Relaxed structures: P2/c LuTaO4(010) on P-3m1 TiS2(0001)

3 cells of LuTaO4(010) on 8 of TiS2(0001), with [101] along [11-20]; the film is strained by +4.6% and −0.8% in the plane and −2.4% along its normal. The learned potential PET-MAD placed the film on the substrate, for up to three pairs of terminations. DFT then relaxed up to 6 Å on each side of the interface, with the rest of the substrate held and the rest of the film rigid, and the same atoms of each slab alone.

The interface (24 Lu, 96 O, 64 S, 24 Ta and 32 Ti atoms), relaxed in r2SCAN+rVV10:
240
Lattice="-6.8243 0 0 3.4122 -11.8201 0 0 0 57.6" pbc="T T F"
S -1.708 -10.841 7.275
S 1.704 -10.841 7.275
S -3.414 -7.886 7.275
S -0.002 -7.886 7.275
S -5.12 -4.931 7.275
S -1.708 -4.931 7.275
S -3.414 -1.976 7.275
S -0.002 -1.976 7.275
Ti -1.711 -8.878 8.686
Ti 1.701 -8.878 8.686
Ti -3.417 -5.923 8.686
Ti -0.005 -5.923 8.686
Ti -5.123 -2.968 8.686
Ti -1.711 -2.968 8.686
Ti -3.417 -0.013 8.686
Ti -0.005 -0.013 8.686
S -3.414 -9.855 10.091
S -0.002 -9.855 10.091
S -1.708 -6.9 10.091
S 1.704 -6.9 10.091
S -3.414 -3.945 10.091
S -0.002 -3.945 10.091
S -5.12 -0.99 10.091
S -1.708 -0.99 10.091
S -1.706 -10.835 13.001
S 1.706 -10.835 13.001
S -3.412 -7.88 13.001
S 0 -7.88 13.001
S -5.118 -4.925 13.001
S -1.706 -4.925 13.001
S -3.412 -1.97 13.001
S 0 -1.97 13.001
Ti -1.706 -8.865 14.407
Ti 1.706 -8.865 14.407
Ti -3.412 -5.91 14.407
Ti 0 -5.91 14.407
Ti -5.118 -2.955 14.407
Ti -1.706 -2.955 14.407
Ti -3.412 0 14.407
Ti 0 0 14.407
S -3.412 -9.85 15.814
S 0 -9.85 15.814
S -1.706 -6.895 15.814
S 1.706 -6.895 15.814
S -3.412 -3.94 15.814
S 0 -3.94 15.814
S -5.118 -0.985 15.814
S -1.706 -0.985 15.814
S -1.706 -10.835 18.725
S 1.706 -10.835 18.725
S -3.412 -7.88 18.725
S 0 -7.88 18.725
S -5.118 -4.925 18.725
S -1.706 -4.925 18.725
S -3.412 -1.97 18.725
S 0 -1.97 18.725
Ti -1.706 -8.865 20.131
Ti 1.706 -8.865 20.131
Ti -3.412 -5.91 20.131
Ti 0 -5.91 20.131
Ti -5.118 -2.955 20.131
Ti -1.706 -2.955 20.131
Ti -3.412 0 20.131
Ti 0 0 20.131
S -3.412 -9.85 21.538
S 0 -9.85 21.538
S -1.706 -6.895 21.538
S 1.706 -6.895 21.538
S -3.412 -3.94 21.538
S 0 -3.94 21.538
S -5.118 -0.985 21.538
S -1.706 -0.985 21.538
S -1.719 -10.783 24.422
S 1.707 -10.784 24.425
S -3.406 -1.956 24.399
S -0.006 -1.955 24.41
S -3.412 -7.853 24.484
S 0.003 -7.85 24.486
S -5.121 -4.929 24.46
S -1.701 -4.926 24.468
Ti -3.411 -11.804 25.809
Ti -0.005 -11.798 25.789
Ti -5.115 -2.928 25.809
Ti -1.71 -2.932 25.822
Ti -1.713 -8.841 25.876
Ti 1.695 -8.845 25.885
Ti -3.406 -5.882 25.888
Ti 0.01 -5.882 25.895
S -3.405 -3.885 27.237
S -5.129 -0.961 27.182
S -1.728 -0.959 27.206
S -3.404 -9.857 27.273
S 0.004 -9.864 27.25
S -1.712 -6.875 27.302
S 1.704 -6.87 27.3
S 0.016 -3.887 27.258
O -0.755 -8.742 30.039
O 2.23 -8.69 30.037
O -4.182 -4.847 30.041
O -1.198 -4.786 30.032
O -0.707 -0.881 30.046
O -4.546 -0.812 30.056
Lu -2.674 -8.73 31.015
Lu 0.725 -4.795 31.014
Lu -2.63 -0.854 31.028
Ta 0.739 -8.728 31.108
Ta -2.686 -4.803 31.108
Ta -6.044 -0.848 31.12
O -2.658 -10.782 31.83
O 0.755 -10.617 31.822
O 0.739 -6.844 31.827
O -2.67 -6.683 31.831
O -2.671 -2.911 31.819
O 0.761 -2.74 31.823
O 2.42 -8.837 32.642
O -0.924 -8.627 32.644
O -0.997 -4.898 32.639
O -4.339 -4.691 32.644
O -0.918 -0.746 32.644
O -4.4 -0.958 32.653
Ta 2.456 -10.7 33.307
Ta -0.959 -6.762 33.306
Ta -4.369 -2.828 33.306
Lu -0.957 -10.699 33.635
Lu -4.371 -6.763 33.634
Lu -0.957 -2.825 33.635
O 1.04 -11.055 34.477
O -2.954 -10.347 34.48
O -2.374 -7.116 34.479
O 0.456 -6.408 34.479
O -5.786 -3.177 34.477
O -2.952 -2.471 34.477
O -0.657 -9.057 35.256
O 2.155 -8.404 35.259
O -4.07 -5.117 35.256
O -1.257 -4.464 35.259
O -0.657 -1.177 35.256
O -4.67 -0.524 35.259
Lu -2.663 -8.735 36.126
Lu 0.749 -4.795 36.126
Lu -2.663 -0.855 36.126
Ta 0.749 -8.733 36.461
Ta -2.663 -4.793 36.461
Ta -6.075 -0.853 36.461
O -2.644 -10.834 37.204
O 0.734 -10.574 37.199
O 0.769 -6.894 37.204
O -2.679 -6.634 37.199
O -2.644 -2.953 37.204
O 0.734 -2.694 37.199
O 2.473 -8.863 37.832
O -0.973 -8.604 37.832
O -0.939 -4.923 37.832
O -4.385 -4.664 37.832
O -4.351 -0.983 37.832
O -0.973 -0.724 37.832
Ta 2.454 -10.704 38.573
Ta -0.959 -6.765 38.573
Ta -4.371 -2.824 38.573
Lu -0.959 -10.703 38.908
Lu -4.371 -6.763 38.908
Lu -0.959 -2.823 38.908
O 1.046 -11.031 39.774
O -2.965 -10.375 39.776
O -2.366 -7.091 39.774
O 0.447 -6.435 39.776
O -5.778 -3.151 39.774
O -2.965 -2.495 39.776
O -0.657 -9.057 40.501
O 2.155 -8.404 40.504
O -4.07 -5.117 40.501
O -1.257 -4.464 40.504
O -0.657 -1.177 40.501
O -4.67 -0.524 40.504
Lu -2.663 -8.735 41.371
Lu 0.749 -4.795 41.371
Lu -2.663 -0.855 41.371
Ta 0.749 -8.733 41.705
Ta -2.663 -4.793 41.705
Ta -6.075 -0.853 41.705
O -2.644 -10.834 42.449
O 0.734 -10.574 42.444
O 0.769 -6.894 42.449
O -2.679 -6.634 42.444
O -2.644 -2.953 42.449
O 0.734 -2.694 42.444
O 2.473 -8.863 43.077
O -0.973 -8.604 43.077
O -0.939 -4.923 43.077
O -4.385 -4.664 43.077
O -4.351 -0.983 43.077
O -0.973 -0.724 43.077
Ta 2.454 -10.704 43.818
Ta -0.959 -6.765 43.818
Ta -4.371 -2.824 43.818
Lu -0.959 -10.703 44.153
Lu -4.371 -6.763 44.153
Lu -0.959 -2.823 44.153
O 1.046 -11.031 45.019
O -2.965 -10.375 45.021
O -2.366 -7.091 45.019
O 0.447 -6.435 45.021
O -5.778 -3.151 45.019
O -2.965 -2.495 45.021
O -0.659 -9.075 45.824
O 2.152 -8.392 45.824
O -4.071 -5.134 45.824
O -1.261 -4.452 45.824
O -0.659 -1.194 45.824
O -4.673 -0.512 45.824
Lu -2.666 -8.734 46.671
Lu 0.746 -4.794 46.671
Lu -2.666 -0.854 46.671
Ta 0.747 -8.733 47.009
Ta -2.665 -4.793 47.009
Ta -6.077 -0.853 47.009
O -2.703 -10.819 47.672
O 0.781 -10.59 47.672
O 0.71 -6.879 47.672
O -2.631 -6.65 47.672
O -2.703 -2.939 47.672
O 0.781 -2.71 47.672
O 2.445 -8.83 48.497
O -0.959 -8.638 48.501
O -0.967 -4.89 48.497
O -4.371 -4.698 48.501
O -4.38 -0.95 48.497
O -0.959 -0.758 48.501
Ta 2.446 -10.705 49.227
Ta -0.966 -6.765 49.227
Ta -4.378 -2.825 49.227
Lu -0.966 -10.704 49.309
Lu -4.378 -6.764 49.309
Lu -0.966 -2.824 49.309
O -2.891 -10.67 50.308
O 0.961 -10.736 50.309
O -2.451 -6.795 50.309
O 0.521 -6.73 50.308
O -5.864 -2.855 50.309
O -2.891 -2.79 50.308

The strained slab of P2/c LuTaO4(010) alone (24 Lu, 96 O and 24 Ta atoms), relaxed in r2SCAN+rVV10:
144
Lattice="-6.8243 0 0 3.4122 -11.8201 0 0 0 33.6" pbc="T T F"
O -0.749 -8.758 6.69
O 2.244 -8.703 6.691
O -4.161 -4.818 6.69
O -1.168 -4.763 6.691
O -0.749 -0.878 6.69
O -4.58 -0.823 6.691
Lu -2.665 -8.73 7.691
Lu 0.748 -4.79 7.691
Lu -2.665 -0.85 7.691
Ta 0.747 -8.731 7.757
Ta -2.665 -4.791 7.757
Ta -6.077 -0.851 7.757
O -2.668 -10.787 8.483
O 0.752 -10.614 8.483
O 0.744 -6.847 8.483
O -2.66 -6.674 8.483
O -2.668 -2.907 8.483
O 0.752 -2.733 8.483
O 2.422 -8.836 9.301
O -0.926 -8.626 9.3
O -0.99 -4.896 9.301
O -4.339 -4.686 9.301
O -4.402 -0.956 9.301
O -0.926 -0.746 9.3
Ta 2.455 -10.701 9.964
Ta -0.958 -6.761 9.964
Ta -4.37 -2.821 9.964
Lu -0.957 -10.701 10.293
Lu -4.37 -6.761 10.293
Lu -0.957 -2.821 10.293
O 1.039 -11.055 11.136
O -2.954 -10.347 11.137
O -2.373 -7.114 11.136
O 0.458 -6.407 11.137
O -5.785 -3.175 11.136
O -2.954 -2.467 11.137
O -0.657 -9.056 11.917
O 2.155 -8.402 11.919
O -4.07 -5.116 11.917
O -1.257 -4.462 11.919
O -0.657 -1.175 11.917
O -4.67 -0.522 11.919
Lu -2.663 -8.733 12.787
Lu 0.749 -4.793 12.787
Lu -2.663 -0.853 12.787
Ta 0.749 -8.731 13.121
Ta -2.663 -4.791 13.121
Ta -6.075 -0.851 13.121
O -2.644 -10.832 13.864
O 0.734 -10.573 13.86
O 0.769 -6.892 13.864
O -2.679 -6.633 13.86
O -2.644 -2.952 13.864
O 0.734 -2.692 13.86
O 2.473 -8.862 14.493
O -0.973 -8.602 14.492
O -0.939 -4.922 14.493
O -4.385 -4.662 14.492
O -4.351 -0.982 14.493
O -0.973 -0.722 14.492
Ta 2.454 -10.703 15.234
Ta -0.959 -6.763 15.234
Ta -4.371 -2.823 15.234
Lu -0.959 -10.701 15.569
Lu -4.371 -6.761 15.569
Lu -0.959 -2.821 15.569
O 1.046 -11.029 16.435
O -2.965 -10.373 16.437
O -2.366 -7.089 16.435
O 0.447 -6.433 16.437
O -5.778 -3.149 16.435
O -2.965 -2.493 16.437
O -0.657 -9.056 17.162
O 2.155 -8.402 17.164
O -4.07 -5.116 17.162
O -1.257 -4.462 17.164
O -0.657 -1.175 17.162
O -4.67 -0.522 17.164
Lu -2.663 -8.733 18.032
Lu 0.749 -4.793 18.032
Lu -2.663 -0.853 18.032
Ta 0.749 -8.731 18.366
Ta -2.663 -4.791 18.366
Ta -6.075 -0.851 18.366
O -2.644 -10.832 19.109
O 0.734 -10.573 19.105
O 0.769 -6.892 19.109
O -2.679 -6.633 19.105
O -2.644 -2.952 19.109
O 0.734 -2.692 19.105
O 2.473 -8.862 19.738
O -0.973 -8.602 19.737
O -0.939 -4.922 19.738
O -4.385 -4.662 19.737
O -4.351 -0.982 19.738
O -0.973 -0.722 19.737
Ta 2.454 -10.703 20.479
Ta -0.959 -6.763 20.479
Ta -4.371 -2.823 20.479
Lu -0.959 -10.701 20.814
Lu -4.371 -6.761 20.814
Lu -0.959 -2.821 20.814
O 1.046 -11.029 21.68
O -2.965 -10.373 21.682
O -2.366 -7.089 21.68
O 0.447 -6.433 21.682
O -5.778 -3.149 21.68
O -2.965 -2.493 21.682
O -0.659 -9.073 22.485
O 2.152 -8.39 22.484
O -4.071 -5.133 22.485
O -1.261 -4.45 22.484
O -0.659 -1.193 22.485
O -4.673 -0.51 22.484
Lu -2.666 -8.733 23.332
Lu 0.746 -4.793 23.332
Lu -2.666 -0.853 23.332
Ta 0.747 -8.731 23.669
Ta -2.665 -4.791 23.669
Ta -6.077 -0.851 23.669
O -2.703 -10.818 24.333
O 0.781 -10.588 24.333
O 0.71 -6.878 24.333
O -2.631 -6.649 24.333
O -2.703 -2.938 24.333
O 0.781 -2.708 24.333
O 2.445 -8.829 25.158
O -0.959 -8.636 25.162
O -0.967 -4.888 25.158
O -4.371 -4.696 25.162
O -4.38 -0.948 25.158
O -0.959 -0.756 25.162
Ta 2.446 -10.704 25.888
Ta -0.966 -6.763 25.888
Ta -4.378 -2.823 25.888
Lu -0.966 -10.702 25.97
Lu -4.378 -6.762 25.97
Lu -0.966 -2.822 25.97
O -2.891 -10.668 26.968
O 0.961 -10.734 26.969
O -2.451 -6.794 26.969
O 0.521 -6.728 26.968
O -5.864 -2.854 26.969
O -2.891 -2.788 26.968
